Relaxed point defects in Co2Ni (Pnma)

Each is one defect in a periodic cell, named by the atoms that it adds and removes. Nearby atoms may have rearranged, and its site needn't be the most stable one. Unless it was free, the lattice is the bulk crystal's, which may come from another functional.

One Co vacancy (Co47Ni24, net moment 103.7 μB), relaxed in r2SCAN:
71
Lattice="0 7.0546 7.3781 4.9226 10.5819 0 0 21.1638 0" pbc="T T T"
Co 0.616 4.395 0.621
Co 0.613 7.938 0.625
Ni 3.074 7.941 0.598
Co 0.614 11.463 0.626
Ni 3.104 11.464 0.6
Co 0.611 14.989 0.619
Ni 3.073 14.987 0.601
Co 0.616 18.532 0.614
Ni 3.067 18.524 0.597
Ni 3.051 22.045 0.601
Ni 3.067 25.567 0.598
Co 4.307 13.218 1.826
Co 4.313 16.757 1.824
Co 4.314 20.283 1.825
Co 4.313 23.805 1.823
Co 4.313 27.337 1.817
Co 4.31 30.873 1.82
Co 1.85 6.178 1.87
Co 1.846 9.701 1.869
Co 1.846 13.225 1.868
Co 1.848 16.751 1.864
Co 1.844 20.295 1.851
Co 1.845 23.797 1.856
Ni 0.605 4.403 3.087
Ni 0.607 7.94 3.107
Ni 0.608 11.464 3.099
Co 3.08 11.463 3.056
Ni 0.605 14.989 3.092
Co 3.081 14.979 3.061
Ni 0.606 18.524 3.079
Co 3.064 18.534 3.057
Ni 0.6 22.045 3.051
Co 3.06 22.042 3.057
Co 3.065 25.559 3.058
Co 3.083 29.115 3.055
Co 1.85 9.701 4.316
Co 1.848 13.224 4.316
Co 1.846 16.764 4.31
Ni 4.315 16.761 4.287
Co 1.848 20.285 4.308
Ni 4.317 20.277 4.295
Co 1.845 23.803 4.309
Ni 4.31 23.807 4.293
Co 1.846 27.334 4.311
Ni 4.311 27.343 4.279
Ni 4.315 30.864 4.283
Ni 4.313 34.385 4.29
Co 3.079 15.003 5.515
Co 0.613 18.516 5.548
Co 3.081 18.519 5.525
Co 0.61 22.04 5.544
Co 3.084 22.032 5.523
Co 3.066 25.583 5.514
Co 3.072 29.102 5.523
Co 3.063 32.617 5.517
Co 0.621 7.935 5.572
Co 0.607 11.463 5.563
Co 0.61 14.998 5.555
Co 0.608 25.576 5.554
Ni 1.855 13.232 6.782
Ni 1.855 16.76 6.782
Co 4.317 16.767 6.763
Ni 1.853 20.277 6.78
Co 4.318 20.27 6.769
Ni 1.855 23.804 6.776
Co 4.311 23.811 6.757
Co 4.306 27.34 6.752
Ni 1.839 27.357 6.786
Ni 1.837 30.843 6.791
Co 4.305 30.86 6.755
Co 4.309 34.389 6.755

One Ni vacancy (Co48Ni23, net moment 105 μB), relaxed in r2SCAN:
71
Lattice="0 7.0546 7.3781 4.9226 10.5819 0 0 21.1638 0" pbc="T T T"
Co 0.614 4.408 0.631
Co 0.613 7.941 0.624
Ni 3.073 7.945 0.599
Co 0.614 11.461 0.615
Ni 3.073 11.465 0.594
Co 0.612 14.986 0.605
Ni 3.073 14.981 0.601
Co 0.613 18.523 0.624
Ni 3.066 18.525 0.598
Ni 3.072 22.047 0.596
Ni 3.065 25.564 0.602
Co 0.616 22.046 0.667
Co 4.323 13.204 1.847
Co 4.311 16.758 1.825
Co 4.313 20.287 1.818
Co 4.313 23.805 1.816
Co 4.311 27.333 1.819
Co 4.322 30.887 1.842
Co 1.85 6.177 1.869
Co 1.849 9.704 1.861
Co 1.848 13.224 1.861
Co 1.849 16.75 1.865
Co 1.839 20.306 1.878
Co 1.838 23.785 1.883
Ni 0.605 4.402 3.097
Ni 0.607 7.943 3.095
Ni 0.609 11.463 3.088
Co 3.104 11.464 3.06
Ni 0.607 14.983 3.086
Co 3.074 14.988 3.065
Ni 0.605 18.526 3.089
Co 3.071 18.52 3.06
Co 3.048 22.046 3.061
Co 3.071 25.57 3.062
Co 3.075 29.103 3.062
Co 1.85 9.704 4.313
Co 1.851 13.222 4.31
Co 1.849 16.751 4.307
Ni 4.315 16.762 4.29
Co 1.833 20.298 4.3
Ni 4.313 20.286 4.29
Co 1.834 23.795 4.306
Ni 4.312 23.803 4.285
Co 1.85 27.342 4.313
Ni 4.315 27.331 4.28
Ni 4.335 30.89 4.269
Ni 4.334 34.366 4.275
Co 3.079 14.983 5.504
Co 0.612 18.518 5.546
Co 3.065 18.529 5.499
Co 0.616 22.046 5.54
Co 3.066 22.044 5.508
Co 3.066 25.565 5.502
Co 3.078 29.11 5.501
Co 3.082 32.626 5.505
Co 0.611 7.943 5.576
Co 0.613 11.464 5.559
Co 0.611 14.984 5.555
Co 0.612 25.573 5.557
Co 4.312 27.338 6.746
Co 4.308 30.864 6.743
Ni 1.855 13.224 6.784
Ni 1.857 16.755 6.771
Co 4.312 16.756 6.755
Ni 1.854 20.279 6.773
Co 4.309 20.285 6.758
Ni 1.855 23.809 6.78
Co 4.309 23.805 6.757
Ni 1.857 27.341 6.777
Ni 1.853 30.866 6.784
Co 4.309 34.391 6.751
